Relaxed point defects in CdGa4As4S (I-4)

Each is one defect in a periodic cell, named by the atoms that it adds and removes. Nearby atoms may have rearranged, and its site needn't be the most stable one. Unless it was free, the lattice is the bulk crystal's, which may come from another functional.

One S vacancy (As20Cd5Ga20S4, charge +2), relaxed in r2SCAN:
49
Lattice="0 9.0318 -5.7179 9.0318 0 -5.7179 -4.5159 -4.5159 -8.5768" pbc="T T T"
Ga 1.731 3.587 -17.206
As 3.558 2.686 -15.858
S -0.02 4.5 -15.723
Ga 2.342 1.088 -14.603
Ga -0.969 2.734 -14.3
Cd 4.549 4.544 -14.314
As 0.867 1.927 -12.935
As 2.572 -3.615 -12.815
As -2.669 3.547 -12.78
As 6.481 3.657 -12.825
As 2.665 5.445 -12.793
Ga -3.659 1.766 -11.456
Ga 1.797 3.64 -11.476
Ga -1.819 5.371 -11.461
Ga 7.26 5.517 -11.48
Cd -0.027 -0.005 -11.444
Ga 3.63 7.214 -11.422
Ga 3.425 -2.173 -11.118
Ga 5.609 2.204 -11.146
As -3.517 -2.653 -10.13
As 5.515 -2.553 -10.094
As 3.509 2.533 -10.119
As 5.453 6.361 -10.095
S -0.002 4.51 -10.022
As 1.811 -0.981 -9.859
As -1.921 1.015 -9.917
As 7.205 0.981 -9.885
Ga -2.322 -1.055 -8.87
Cd -4.502 -4.476 -8.57
Ga -0.828 2.723 -8.555
Ga 8.219 2.774 -8.574
Cd 4.489 4.45 -8.603
Ga 0.904 6.306 -8.587
Ga 0.899 -2.79 -8.515
Ga 6.313 -0.843 -8.548
Ga 2.753 0.837 -8.546
As -0.911 7.195 -7.259
As -0.902 -1.932 -7.173
As 0.997 1.898 -7.238
S 4.532 0.005 -7.116
As 6.442 3.528 -7.083
As 2.62 5.462 -7.093
Cd 0.029 0.037 -5.736
Ga 5.377 1.844 -5.675
Ga 1.81 3.631 -5.749
As 3.535 2.621 -4.363
S 0.002 4.535 -4.317
As 1.895 -0.99 -4.245
Ga 2.734 0.84 -2.927

One S vacancy (As20Cd5Ga20S4, charge -2), relaxed in r2SCAN:
49
Lattice="0 9.0318 -5.7179 9.0318 0 -5.7179 -4.5159 -4.5159 -8.5768" pbc="T T T"
Ga 1.836 3.517 -17.052
S -0.012 4.504 -15.665
As 3.509 2.386 -15.591
Cd 4.51 -4.411 -14.351
Cd 4.497 4.57 -14.443
Ga -0.924 2.68 -14.271
Ga 2.753 0.435 -13.881
As 0.927 1.867 -12.943
As 6.423 3.621 -12.871
As -2.667 3.561 -12.794
As 2.648 5.475 -12.766
As 2.579 -3.635 -12.742
Ga 3.394 -1.441 -11.86
Ga 5.661 1.458 -11.852
Ga 1.871 3.554 -11.483
Ga 7.265 5.421 -11.475
Ga -1.856 5.488 -11.493
Cd -0.026 -0.007 -11.395
Ga 3.644 7.252 -11.39
Ga -3.663 1.843 -11.345
As 5.283 -2.477 -10.328
As 3.738 2.428 -10.316
S 0.04 4.578 -10.06
As 5.496 6.385 -10.074
As -3.498 -2.33 -9.866
As 1.888 -1.003 -9.934
As -1.88 1.014 -9.91
As 7.198 0.994 -9.936
Ga 6.317 -0.929 -8.74
Ga 2.71 0.912 -8.702
Cd 4.504 4.377 -8.702
Ga -0.863 2.831 -8.64
Ga 0.9 6.34 -8.57
Ga 0.899 -2.718 -8.531
Ga 8.167 2.699 -8.461
Ga -2.773 -0.399 -8.099
As 0.97 1.918 -7.292
As -0.967 7.175 -7.269
As -0.932 -1.851 -7.225
S 4.489 -0.056 -7.184
As 2.638 5.429 -7.121
As 6.328 3.476 -7.045
Cd 0.087 0.007 -5.696
Ga 5.383 1.657 -5.717
Ga 1.803 3.607 -5.741
As 3.561 2.598 -4.364
S 0.01 4.522 -4.284
As 1.953 -0.895 -4.125
Ga 2.672 1.015 -2.739

One S vacancy (As20Cd5Ga20S4, charge +1, atomic moments summing to 0.4 μB), loosely relaxed in r2SCAN:
49
Lattice="0 9.0318 -5.7179 9.0318 0 -5.7179 -4.5159 -4.5159 -8.5768" pbc="T T T"
Ga 1.758 3.569 -17.174
As 3.549 2.639 -15.817
S -0.011 4.506 -15.724
Ga 2.72 0.949 -14.302
Ga -0.914 2.717 -14.293
Cd 4.519 4.544 -14.333
As 0.939 1.917 -12.956
As 2.58 -3.631 -12.812
As -2.638 3.548 -12.797
As 6.437 3.632 -12.833
As 2.639 5.453 -12.784
Cd -0.005 0.015 -11.468
Ga 1.78 3.626 -11.456
Ga -1.812 5.39 -11.474
Ga 7.251 5.465 -11.473
Ga -3.66 1.808 -11.44
Ga 5.452 1.976 -11.369
Ga 3.627 7.221 -11.424
Ga 3.449 -2.105 -11.185
As -3.555 -2.636 -10.143
As 5.508 -2.565 -10.102
As 3.526 2.597 -10.086
As 5.461 6.375 -10.097
S -0.005 4.534 -10.016
As 1.822 -0.963 -9.876
As -1.902 1.017 -9.949
As 7.137 0.992 -9.939
Ga -2.434 -1 -8.826
Cd -4.497 -4.488 -8.585
Ga 6.323 -0.843 -8.584
Ga 2.732 0.879 -8.573
Ga -0.866 2.747 -8.566
Ga 8.141 2.762 -8.578
Cd 4.526 4.488 -8.562
Ga 0.901 6.325 -8.57
Ga 0.894 -2.766 -8.535
As -0.938 7.175 -7.25
As -0.92 -1.908 -7.197
As 0.967 1.905 -7.243
S 4.52 0.002 -7.132
As 2.618 5.465 -7.079
As 6.447 3.572 -7.035
Cd 0.013 0.036 -5.715
Ga 5.396 1.823 -5.703
Ga 1.803 3.623 -5.745
As 3.552 2.621 -4.373
S -0.001 4.534 -4.307
As 1.899 -0.971 -4.229
Ga 2.734 0.872 -2.908

One S vacancy (As20Cd5Ga20S4, charge -1, atomic moments summing to 0.6 μB), loosely relaxed in r2SCAN:
49
Lattice="0 9.0318 -5.7179 9.0318 0 -5.7179 -4.5159 -4.5159 -8.5768" pbc="T T T"
Ga 1.81 3.54 -17.082
As 3.532 2.473 -15.669
S -0.009 4.508 -15.677
Cd 4.488 4.567 -14.386
Ga -0.907 2.681 -14.274
Ga 2.778 0.625 -14.065
As 0.944 1.866 -12.924
As 6.421 3.616 -12.863
As 2.593 -3.645 -12.771
As -2.641 3.56 -12.796
As 2.624 5.493 -12.771
Ga 3.514 -1.62 -11.69
Ga 5.573 1.569 -11.727
Ga 1.857 3.582 -11.474
Ga 7.257 5.419 -11.468
Ga -1.809 5.463 -11.494
Cd -0.039 -0.008 -11.394
Ga -3.64 1.835 -11.372
Ga 3.636 7.254 -11.397
As 3.701 2.483 -10.256
As 5.373 -2.537 -10.245
As 5.488 6.395 -10.082
S 0.038 4.555 -10.049
As -3.521 -2.4 -9.927
As 1.89 -0.978 -9.943
As -1.911 0.986 -9.892
As 7.193 0.973 -9.95
Ga 6.328 -0.915 -8.696
Ga 2.719 0.915 -8.673
Cd 4.51 4.429 -8.66
Ga 0.88 -2.709 -8.551
Ga -0.877 2.801 -8.63
Ga 0.906 6.334 -8.574
Ga 8.158 2.708 -8.502
Ga -2.873 -0.535 -8.205
As 0.967 1.919 -7.29
As -0.958 7.152 -7.267
As -0.964 -1.842 -7.235
S 4.494 -0.034 -7.178
As 2.635 5.436 -7.106
As 6.36 3.483 -7.041
Cd 0.081 0.008 -5.72
Ga 5.385 1.691 -5.704
Ga 1.801 3.607 -5.741
As 3.555 2.601 -4.363
S 0.007 4.521 -4.292
As 1.937 -0.905 -4.147
Ga 2.685 0.983 -2.768
Cd 0.008 0.062 -0.062

One S vacancy (As20Cd5Ga20S4, charge -3, atomic moments summing to 0.6 μB), relaxed in r2SCAN:
49
Lattice="0 9.0318 -5.7179 9.0318 0 -5.7179 -4.5159 -4.5159 -8.5768" pbc="T T T"
Ga 1.842 3.546 -17.082
S -0.014 4.503 -15.679
As 3.505 2.426 -15.624
Cd 4.533 4.555 -14.438
Ga -0.925 2.703 -14.244
Ga 2.885 0.567 -13.789
As 0.915 1.879 -12.915
As 2.581 -3.614 -12.755
As -2.677 3.554 -12.764
As 6.429 3.62 -12.849
As 2.661 5.463 -12.789
Ga 3.602 -1.449 -11.974
Ga 5.462 1.486 -11.925
Ga 1.847 3.576 -11.462
Ga 7.265 5.439 -11.488
Ga -1.816 5.478 -11.484
Cd -0.035 -0.007 -11.356
Ga 3.649 7.242 -11.421
Ga -3.643 1.816 -11.315
As 5.334 -2.502 -10.3
As 3.709 2.5 -10.26
As 5.497 6.395 -10.083
As 1.971 -1.02 -10.017
As 7.113 1.038 -9.99
S 0.031 4.553 -10.025
As -3.502 -2.404 -9.919
As -1.934 0.916 -9.83
Ga 6.333 -0.897 -8.756
Ga 2.697 0.897 -8.722
Ga 0.932 -2.686 -8.562
Ga -0.891 2.772 -8.619
Cd 4.542 4.412 -8.64
Ga 0.91 6.331 -8.569
Ga 8.137 2.67 -8.464
Ga -2.95 -0.553 -8.008
As -0.928 -1.874 -7.252
As 0.97 1.901 -7.284
As -0.959 7.184 -7.284
S 4.497 -0.035 -7.189
As 2.641 5.446 -7.096
As 6.393 3.555 -6.985
Cd 9.021 0.084 -5.763
Cd 0.019 0.008 -5.699
Ga 5.404 1.709 -5.728
Ga 1.798 3.606 -5.741
As 3.562 2.6 -4.367
S 0.003 4.522 -4.288
As 1.933 -0.922 -4.178
Ga 2.657 0.97 -2.788

One As vacancy (As19Cd5Ga20S5, charge +3), relaxed in r2SCAN:
49
Lattice="0 9.0318 -5.7179 9.0318 0 -5.7179 -4.5159 -4.5159 -8.5768" pbc="T T T"
Ga 1.772 3.614 -17.099
As 3.56 2.555 -15.787
S -0.008 4.524 -15.709
Cd 4.302 4.627 -14.503
Ga 2.677 0.881 -14.284
Ga -0.895 2.742 -14.295
As 0.923 1.885 -12.95
S 4.471 -0.084 -12.856
As 2.602 -3.624 -12.767
As -2.645 3.57 -12.831
As 2.662 5.497 -12.756
Ga 1.811 3.61 -11.543
Ga -1.812 5.398 -11.502
Ga 3.594 -1.884 -11.406
Cd -0.018 0.011 -11.398
Ga -3.613 1.853 -11.443
Ga 3.658 7.286 -11.432
Ga 7.456 5.9 -11.201
Ga 5.12 1.349 -11.111
As -3.575 -2.603 -10.122
As 5.524 -2.597 -10.107
S 0.045 4.547 -10.086
As 7.179 0.984 -9.971
As 3.485 2.652 -10.042
As 5.443 6.416 -10.045
As 1.897 -0.971 -9.925
As -1.98 0.966 -9.883
Ga -0.524 2.575 -8.934
Ga 0.922 -2.733 -8.57
Ga -2.705 -0.955 -8.567
Ga 6.277 -0.846 -8.609
Ga 2.698 0.865 -8.562
Ga 0.999 6.305 -8.61
Ga 8.106 2.764 -8.547
Cd 4.577 4.478 -8.535
As -0.921 7.138 -7.371
As -0.931 -1.935 -7.248
As 0.947 1.911 -7.181
S 4.528 0.022 -7.136
As 2.661 5.484 -7.088
As 6.417 3.529 -7.017
Cd 0.009 -0.064 -5.754
Cd 9.004 0.025 -5.762
Ga 1.837 3.673 -5.749
Ga 5.404 1.8 -5.645
As 3.544 2.643 -4.352
S 0.001 4.555 -4.309
As 1.924 -0.934 -4.231
Ga 2.72 0.912 -2.873

One As vacancy (As19Cd5Ga20S5, charge -3), loosely relaxed in r2SCAN:
49
Lattice="0 9.0318 -5.7179 9.0318 0 -5.7179 -4.5159 -4.5159 -8.5768" pbc="T T T"
Ga 1.804 3.554 -17.187
As 3.607 2.578 -15.785
S 0.006 4.511 -15.708
As 5.457 6.282 -15.701
Ga 2.755 0.824 -14.305
Ga -0.886 2.703 -14.255
Cd 4.979 4.058 -14.027
S 4.52 -0.1 -12.873
As 0.999 1.906 -12.943
As 2.82 5.403 -12.86
As 2.62 -3.592 -12.769
As -2.602 3.526 -12.732
Ga 5.428 2.432 -11.686
Ga 7.148 4.797 -11.701
Ga 3.665 -1.839 -11.403
Cd -0.017 0.056 -11.38
Ga -3.544 1.704 -11.351
Ga 1.83 3.683 -11.444
Ga -1.779 5.443 -11.442
Ga 3.657 7.22 -11.408
As 5.561 6.391 -10.174
As -3.573 -2.706 -10.054
As 7.025 1.107 -10.082
As 3.529 2.624 -10.08
S 0.055 4.62 -10.089
As 1.911 -0.949 -9.916
As -1.839 1.02 -9.782
Ga 6.327 -0.832 -8.704
Ga -2.718 -0.918 -8.618
Ga 2.593 0.986 -8.562
Ga 8.166 2.681 -8.583
Cd 4.475 4.59 -8.629
Ga 0.834 6.405 -8.576
Ga 0.992 -2.745 -8.534
Ga -1.325 3.177 -8.364
As 0.753 2.06 -7.277
As -0.909 -1.908 -7.243
S 4.467 0.045 -7.152
As -1.095 7.03 -7.244
As 6.388 3.542 -7.105
As 2.578 5.505 -7.07
Cd -0.034 0.094 -5.75
Ga 5.423 1.785 -5.709
Ga 1.779 3.616 -5.727
Cd -0.036 8.866 -5.71
As 3.588 2.658 -4.373
As 1.882 -0.911 -4.26
S 0.106 4.478 -4.197
Ga 2.722 0.922 -2.898

One As vacancy (As19Cd5Ga20S5, charge +1), relaxed in r2SCAN:
49
Lattice="0 9.0318 -5.7179 9.0318 0 -5.7179 -4.5159 -4.5159 -8.5768" pbc="T T T"
Ga 1.819 3.64 -17.057
As 3.601 2.617 -15.703
S -0.017 4.521 -15.7
As 5.432 6.196 -15.603
Cd 4.502 -4.476 -14.307
Ga 2.734 0.825 -14.289
Ga -0.873 2.717 -14.269
Cd 4.877 4.032 -13.787
As 0.976 1.898 -12.946
S 4.512 -0.092 -12.826
As -2.628 3.567 -12.81
As 2.749 5.42 -12.808
As 2.598 -3.591 -12.75
Ga 5.339 2.114 -11.775
Ga 1.824 3.637 -11.462
Ga 3.621 7.257 -11.452
Cd 0.012 0.005 -11.447
Ga -3.661 1.854 -11.436
Ga -1.879 5.435 -11.44
Ga 3.635 -1.915 -11.31
Ga 7.387 5.92 -11.264
As -3.597 -2.596 -10.14
As 6.992 1.092 -10.122
As 3.548 2.581 -10.131
S 0 4.55 -10.045
As 5.425 6.45 -10.007
As 1.872 -0.986 -9.905
As -1.974 0.914 -9.941
Ga -0.611 2.569 -8.9
Ga 6.227 -0.815 -8.761
Ga 2.721 0.885 -8.617
Ga 8.052 2.686 -8.605
Cd 4.508 4.431 -8.6
Ga 0.959 6.324 -8.583
Ga 0.944 -2.759 -8.52
Ga -2.762 -0.947 -8.547
As -0.959 7.234 -7.399
As -0.952 -1.933 -7.223
As 0.943 1.902 -7.212
S 4.512 0.02 -7.15
As 6.387 3.53 -7.054
As 2.653 5.486 -7.089
Ga 1.798 3.67 -5.768
Cd -0.079 0.002 -5.71
Ga 5.397 1.797 -5.672
As 3.522 2.632 -4.372
S -0.053 4.565 -4.35
As 1.881 -0.937 -4.25
Ga 2.699 0.902 -2.882

One As vacancy (As19Cd5Ga20S5, charge -1), relaxed in r2SCAN:
49
Lattice="0 9.0318 -5.7179 9.0318 0 -5.7179 -4.5159 -4.5159 -8.5768" pbc="T T T"
Ga 1.87 3.458 -17.285
As 3.579 2.57 -15.755
S 0.018 4.456 -15.774
As 5.424 6.207 -15.597
Ga 2.695 0.803 -14.303
Ga -0.882 2.702 -14.29
Cd 4.772 4 -13.8
As 0.961 1.9 -12.931
As 2.609 -3.614 -12.784
S 4.447 -0.158 -12.83
As -2.606 3.537 -12.769
As 2.678 5.396 -12.79
Ga 7.4 5.192 -12.007
Ga 5.203 2.063 -11.802
Ga 3.699 7.2 -11.476
Ga -3.588 1.784 -11.364
Ga 1.767 3.629 -11.387
Ga -1.848 5.417 -11.407
Ga 3.598 -1.938 -11.298
Cd -0.047 0.15 -11.27
As 5.625 6.228 -10.345
As 6.988 1.108 -10.155
As -3.553 -2.569 -10.134
As 3.503 2.568 -10.074
S -0.011 4.612 -9.975
As 1.854 -0.989 -9.868
As -1.889 1.2 -9.659
Ga 6.285 -0.804 -8.767
Ga 8.124 2.713 -8.661
Cd 4.504 4.536 -8.678
Cd -4.464 -4.475 -8.575
Ga -2.731 -0.843 -8.58
Ga 2.641 0.909 -8.556
Ga 0.941 6.428 -8.613
Ga 0.908 -2.802 -8.542
Ga -1.018 3.172 -8.147
As -0.94 7.298 -7.369
As -0.969 -1.943 -7.227
S 4.497 0.044 -7.151
As 0.891 1.959 -7.156
As 6.383 3.532 -7.125
As 2.626 5.482 -7.104
Cd -0.038 -0.006 -5.706
Ga 5.418 1.826 -5.69
Ga 1.85 3.632 -5.696
As 1.984 -0.912 -4.286
As 3.626 2.716 -4.298
S 0.044 4.523 -4.328
Ga 2.752 0.936 -2.898

One As vacancy (As19Cd5Ga20S5, charge +2, atomic moments summing to 0.5 μB), relaxed in r2SCAN:
49
Lattice="0 9.0318 -5.7179 9.0318 0 -5.7179 -4.5159 -4.5159 -8.5768" pbc="T T T"
Ga 1.791 3.616 -17.081
As 3.561 2.533 -15.762
As 5.508 6.384 -15.781
S -0.007 4.514 -15.695
Cd 4.388 4.525 -14.372
Ga 2.704 0.822 -14.263
Ga -0.877 2.719 -14.271
As 0.956 1.887 -12.936
As 2.603 -3.618 -12.755
S 4.482 -0.103 -12.847
As -2.633 3.565 -12.817
As 2.654 5.479 -12.737
Ga 5.315 1.824 -11.535
Ga 1.826 3.601 -11.472
Ga -1.813 5.413 -11.49
Ga 3.615 -1.875 -11.391
Cd -0.006 0.003 -11.413
Ga -3.619 1.846 -11.435
Ga 3.65 7.278 -11.425
Ga 7.429 5.891 -11.214
As -3.584 -2.611 -10.118
As 3.532 2.6 -10.08
S 0.024 4.541 -10.052
As 7.096 1.037 -10.018
As 5.432 6.415 -10.02
As 1.891 -0.989 -9.924
As -1.976 0.935 -9.896
Ga -0.567 2.565 -8.897
Ga 6.257 -0.808 -8.667
Ga 0.919 -2.736 -8.551
Ga 2.718 0.861 -8.601
Ga 8.091 2.721 -8.566
Cd 4.534 4.439 -8.559
Ga 0.981 6.312 -8.578
Ga -2.749 -0.958 -8.547
As -0.953 7.161 -7.375
As -0.936 -1.913 -7.233
As 0.958 1.89 -7.193
S 4.518 0.016 -7.136
As 2.66 5.477 -7.075
As 6.4 3.518 -7.034
Ga 1.829 3.655 -5.753
Cd -0.031 -0.026 -5.702
Cd 9.005 0.014 -5.747
Ga 5.403 1.792 -5.65
As 3.538 2.626 -4.349
S -0.007 4.55 -4.319
As 1.91 -0.942 -4.225
Ga 2.71 0.899 -2.865

One As vacancy (As19Cd5Ga20S5, charge -2, atomic moments summing to 0.6 μB), relaxed in r2SCAN:
49
Lattice="0 9.0318 -5.7179 9.0318 0 -5.7179 -4.5159 -4.5159 -8.5768" pbc="T T T"
Ga 1.841 3.518 -17.206
As 3.615 2.593 -15.744
S 0.01 4.492 -15.733
As 5.453 6.228 -15.621
Ga 2.723 0.823 -14.306
Ga -0.886 2.705 -14.273
Cd 4.929 3.985 -13.825
As 0.979 1.907 -12.935
As 2.615 -3.603 -12.767
S 4.481 -0.152 -12.847
As 2.772 5.393 -12.824
As -2.603 3.533 -12.749
Ga 7.258 5.091 -11.894
Ga 5.254 2.115 -11.766
Ga -3.579 1.739 -11.369
Ga 1.8 3.661 -11.414
Ga -1.811 5.427 -11.416
Ga 3.684 7.211 -11.434
Ga 3.64 -1.911 -11.326
Cd -0.023 0.089 -11.339
As 5.593 6.333 -10.228
As -3.573 -2.632 -10.111
As 7.002 1.113 -10.134
As 3.511 2.587 -10.07
S 0.034 4.624 -10.04
As 1.885 -0.974 -9.889
As -1.873 1.084 -9.749
Ga 6.305 -0.804 -8.746
Cd 4.49 4.56 -8.657
Ga -2.717 -0.895 -8.61
Ga 2.61 0.941 -8.554
Ga 8.13 2.713 -8.635
Ga 0.895 6.424 -8.603
Ga 0.96 -2.775 -8.526
Ga -1.194 3.152 -8.275
As -0.996 7.216 -7.322
As -0.938 -1.931 -7.231
S 4.485 0.049 -7.155
As 0.811 2.016 -7.228
As 6.384 3.542 -7.112
As 2.602 5.497 -7.092
Cd -0.034 0.047 -5.736
Ga 5.423 1.805 -5.698
Ga 1.808 3.627 -5.722
Cd 0.018 8.992 -5.704
As 1.933 -0.906 -4.28
As 3.601 2.686 -4.345
S 0.056 4.511 -4.278
Ga 2.735 0.931 -2.902

One As vacancy (As19Cd5Ga20S5, charge -4, atomic moments summing to 0.5 μB), loosely relaxed in r2SCAN:
49
Lattice="0 9.0318 -5.7179 9.0318 0 -5.7179 -4.5159 -4.5159 -8.5768" pbc="T T T"
Ga 1.785 3.543 -17.189
As 3.601 2.62 -15.77
S -0.014 4.523 -15.686
As 5.463 6.339 -15.734
Ga 2.746 0.852 -14.312
Ga -0.901 2.7 -14.251
Cd 4.926 4.225 -14.053
S 4.491 -0.089 -12.899
As 0.984 1.909 -12.935
As 2.762 5.427 -12.853
As 2.621 -3.594 -12.759
As -2.61 3.522 -12.719
Ga 5.584 2.444 -11.809
Ga 7.024 4.795 -11.842
Ga 3.659 -1.818 -11.424
Cd -0.028 0.06 -11.359
Ga 1.839 3.675 -11.426
Ga -1.766 5.435 -11.423
Ga 3.661 7.211 -11.395
Cd 8.993 8.869 -11.422
Ga -3.57 1.693 -11.345
As 3.609 2.597 -10.164
As 5.574 6.378 -10.191
S 0.048 4.589 -10.063
As -3.572 -2.709 -10.047
As 7.039 1.095 -10.045
As 1.922 -0.942 -9.916
As -1.868 1.016 -9.767
Ga 6.39 -0.839 -8.673
Cd 4.48 4.557 -8.665
Ga -2.746 -0.918 -8.606
Ga 2.669 1 -8.571
Ga 8.177 2.682 -8.583
Ga 0.848 6.356 -8.57
Ga 0.952 -2.711 -8.525
Ga -1.439 3.106 -8.212
As 0.803 2.036 -7.311
As -0.939 -1.887 -7.22
As -1.06 6.993 -7.22
S 4.523 0.019 -7.14
As 6.394 3.552 -7.107
As 2.603 5.475 -7.067
Cd -0.016 0.119 -5.738
Ga 5.437 1.788 -5.708
Ga 1.768 3.589 -5.721
As 3.593 2.649 -4.362
As 1.883 -0.931 -4.243
S 0.084 4.473 -4.208
Ga 2.721 0.91 -2.889

One Cd vacancy (As20Cd4Ga20S5, charge -2), relaxed in r2SCAN:
49
Lattice="0 9.0318 -5.7179 9.0318 0 -5.7179 -4.5159 -4.5159 -8.5768" pbc="T T T"
Ga 1.834 3.684 -17.233
As 3.554 2.611 -15.838
S -0.007 4.524 -15.738
Ga 2.702 0.91 -14.329
Cd 4.522 4.515 -14.332
Ga -0.989 2.764 -14.237
As 2.883 -3.707 -12.973
As 0.92 1.92 -12.961
As -2.872 3.693 -12.992
S 4.516 0.003 -12.876
As 6.433 3.585 -12.792
As 2.616 5.465 -12.792
Ga 3.629 -1.895 -11.477
Ga -3.595 1.884 -11.503
Ga -1.845 5.354 -11.535
Ga 7.288 5.494 -11.511
Cd 0 -0.003 -11.45
Ga 5.432 1.803 -11.43
Ga 1.78 3.623 -11.45
Ga 3.63 7.224 -11.412
As 5.516 -2.604 -10.09
As 3.563 2.613 -10.102
As 5.493 6.406 -10.094
As 1.914 -0.993 -9.961
As -1.93 0.943 -9.965
S -0.03 4.508 -10.008
As -3.699 -2.872 -9.889
As 7.133 0.96 -9.908
Ga -2.762 -0.973 -8.683
Ga 0.878 -2.723 -8.573
Ga 2.738 0.867 -8.614
Ga -0.901 2.688 -8.576
Cd 4.528 4.52 -8.576
Ga 6.413 -0.933 -8.541
Ga 8.2 2.676 -8.489
Ga 0.833 6.361 -8.495
As -0.97 -1.888 -7.25
As 0.969 1.877 -7.246
S 4.524 -0.016 -7.137
As 6.401 3.54 -7.051
As 2.621 5.468 -7.073
As -0.82 7.376 -7.036
Cd -0.002 -0.011 -5.709
Ga 1.822 3.609 -5.74
Ga 5.502 1.751 -5.612
As 3.566 2.572 -4.352
S 0.017 4.496 -4.281
As 1.902 -0.971 -4.196
Ga 2.615 0.924 -2.815

One Ga vacancy (As20Cd5Ga19S5, charge -3), relaxed in r2SCAN:
49
Lattice="0 9.0318 -5.7179 9.0318 0 -5.7179 -4.5159 -4.5159 -8.5768" pbc="T T T"
Ga 1.817 3.593 -17.215
As 3.593 2.65 -15.799
S 0.011 4.503 -15.725
Cd 4.605 4.685 -14.405
Ga 2.76 0.882 -14.333
Ga -0.884 2.699 -14.279
As 7.862 7.147 -13.169
As 1 1.914 -12.957
S 4.532 -0.01 -12.873
As 2.61 -3.58 -12.831
As -2.636 3.566 -12.83
As 6.372 3.587 -12.776
As 2.656 5.487 -12.786
Ga 7.315 5.494 -11.543
Ga 3.745 -1.931 -11.381
Cd 0.054 0.02 -11.408
Ga -3.602 1.803 -11.445
Ga 5.545 1.763 -11.35
Ga 1.831 3.635 -11.432
Ga -1.91 5.444 -11.435
Ga 3.599 7.326 -11.419
As -3.601 -2.63 -10.081
As 3.581 2.565 -10.096
As 5.477 6.406 -10.141
As 5.653 -2.349 -9.99
S 0.004 4.509 -10.019
As 1.965 -0.977 -9.93
As -1.885 0.966 -9.922
As 6.981 0.707 -9.729
Ga 8.087 2.589 -8.677
Ga -2.716 -0.908 -8.601
Cd 4.573 4.481 -8.615
Ga 0.914 -2.696 -8.549
Ga 2.738 0.883 -8.522
Ga -0.92 2.769 -8.545
Ga 0.841 6.349 -8.43
As -0.943 -1.898 -7.223
As 0.919 1.9 -7.219
S 4.426 0.033 -7.083
As 6.449 3.514 -7.068
As 2.674 5.441 -7.092
Cd -0.088 8.883 -5.852
Ga 5.35 1.76 -5.726
Ga 1.802 3.625 -5.729
Cd -0.121 0.068 -5.626
As 3.561 2.65 -4.332
S 0.028 4.522 -4.282
As 1.85 -0.976 -4.176
Ga 2.678 0.905 -2.874

One Ga vacancy (As20Cd5Ga19S5, charge -2, atomic moments summing to 0.6 μB), loosely relaxed in r2SCAN:
49
Lattice="0 9.0318 -5.7179 9.0318 0 -5.7179 -4.5159 -4.5159 -8.5768" pbc="T T T"
Ga 1.819 3.61 -17.192
As 3.596 2.648 -15.803
S 0.008 4.513 -15.726
Ga 2.742 0.895 -14.334
Ga -0.886 2.716 -14.279
Cd 4.578 4.614 -14.326
As 7.826 7.099 -13.236
As 0.982 1.907 -12.956
S 4.544 0.006 -12.881
As -2.684 3.575 -12.862
As 2.66 -3.547 -12.757
As 6.399 3.55 -12.76
As 2.649 5.487 -12.767
Cd 8.887 8.921 -11.606
Ga -3.611 1.796 -11.456
Ga -1.826 5.43 -11.481
Ga 7.284 5.47 -11.534
Cd 0.062 0.007 -11.413
Ga 5.511 1.755 -11.356
Ga 1.834 3.62 -11.44
Ga 3.609 7.323 -11.412
Ga 3.782 -1.807 -11.337
As -3.597 -2.632 -10.107
As 3.576 2.585 -10.084
As 5.484 6.419 -10.116
S 0.006 4.484 -10.034
As 5.719 -2.455 -9.939
As 1.965 -0.955 -9.907
As -1.883 0.962 -9.948
As 6.969 0.678 -9.771
Ga 8.067 2.573 -8.663
Ga 0.929 -2.709 -8.559
Ga -2.718 -0.904 -8.625
Ga -0.912 2.74 -8.553
Cd 4.559 4.502 -8.597
Ga 2.747 0.904 -8.504
Ga 0.844 6.33 -8.497
As -0.934 -1.883 -7.259
As 0.927 1.903 -7.212
As 6.444 3.529 -7.065
As 2.641 5.466 -7.078
S 4.431 0.062 -7.037
Ga 5.379 1.789 -5.678
Ga 1.798 3.629 -5.727
Cd -0.115 0.071 -5.649
As 3.555 2.646 -4.332
S 0.004 4.518 -4.297
As 1.85 -0.966 -4.2
Ga 2.683 0.893 -2.886

One interstitial S atom (As20Cd5Ga20S6, charge -2), loosely relaxed in r2SCAN:
51
Lattice="0 9.0318 -5.7179 9.0318 0 -5.7179 -4.5159 -4.5159 -8.5768" pbc="T T T"
Ga 1.768 3.661 -17.215
As 3.533 2.67 -15.874
S 0.014 4.551 -15.713
Cd 4.598 4.754 -14.734
Ga 2.729 0.972 -14.346
Ga -0.862 2.735 -14.256
As 2.873 5.579 -13.007
S 4.439 0.04 -12.901
As 1.05 2.012 -12.946
As 2.594 -3.504 -12.801
As -2.592 3.55 -12.767
As 5.999 3.35 -12.418
Ga 2.231 3.718 -11.618
Ga 7.18 5.235 -11.454
Ga 3.432 -1.629 -11.441
Cd -0.063 0.204 -11.437
Ga -3.621 1.797 -11.403
Ga 3.66 7.281 -11.447
Cd 8.974 8.901 -11.426
Ga -1.622 5.271 -11.314
Ga 5.446 1.516 -11.073
As 5.475 -2.202 -10.449
S 0.669 4.723 -10.335
As 5.489 6.432 -10.113
As -3.561 -2.714 -10.025
As 3.586 2.509 -9.988
As 1.733 -0.878 -9.898
As -2.014 0.858 -9.84
As 7.284 0.818 -9.733
S -1.919 4.578 -9.16
Cd 4.524 4.522 -8.606
Ga 1.003 6.297 -8.64
Ga 0.903 -2.692 -8.51
Ga -2.759 -1.01 -8.516
Ga 6.271 -1.004 -8.509
Ga 2.494 0.973 -8.528
Ga 8.181 2.706 -8.501
Ga -1.353 2.588 -8.284
As -0.952 -1.966 -7.15
As 0.751 1.974 -7.168
As -0.942 6.968 -7.222
S 4.462 0.076 -7.124
As 6.435 3.602 -7.075
As 2.66 5.483 -7.041
Cd 0.056 -0.048 -5.691
Ga 5.394 1.852 -5.715
Ga 1.767 3.642 -5.727
As 3.575 2.729 -4.358
As 1.996 -0.899 -4.182
S 0.01 4.484 -4.234
Ga 2.761 0.976 -2.874
